Relaxed crystal structures

Ag2PbS3 (Cmc21), relaxed in r2SCAN:
{"group": "Cmc2_1", "cell": {"a": 12.519, "b": 7.18, "c": 6.807}, "sites": [["Ag", "8b", 0.1694, 0.164, 0], ["Pb", "4a", 0, 0.3231, 0.485], ["S", "4a", 0, 0.3287, 0.8715], ["S", "8b", 0.1679, 0.1673, 0.3736]]}

Ag2SiSe3 (Cmc21), relaxed in r2SCAN:
{"group": "Cmc2_1", "cell": {"a": 12.164, "b": 7.325, "c": 6.664}, "sites": [["Ag", "8b", 0.1495, 0.1423, 0], ["Si", "4a", 0, 0.343, 0.4663], ["Se", "4a", 0, 0.3634, 0.8273], ["Se", "8b", 0.1567, 0.2004, 0.3887]]}

Ag2SnSe3 (Cmc21), relaxed in r2SCAN:
{"group": "Cmc2_1", "cell": {"a": 12.792, "b": 7.448, "c": 7.032}, "sites": [["Ag", "8b", 0.1632, 0.1568, 0], ["Sn", "4a", 0, 0.3302, 0.4735], ["Se", "4a", 0, 0.3379, 0.8508], ["Se", "8b", 0.1658, 0.1766, 0.3739]]}
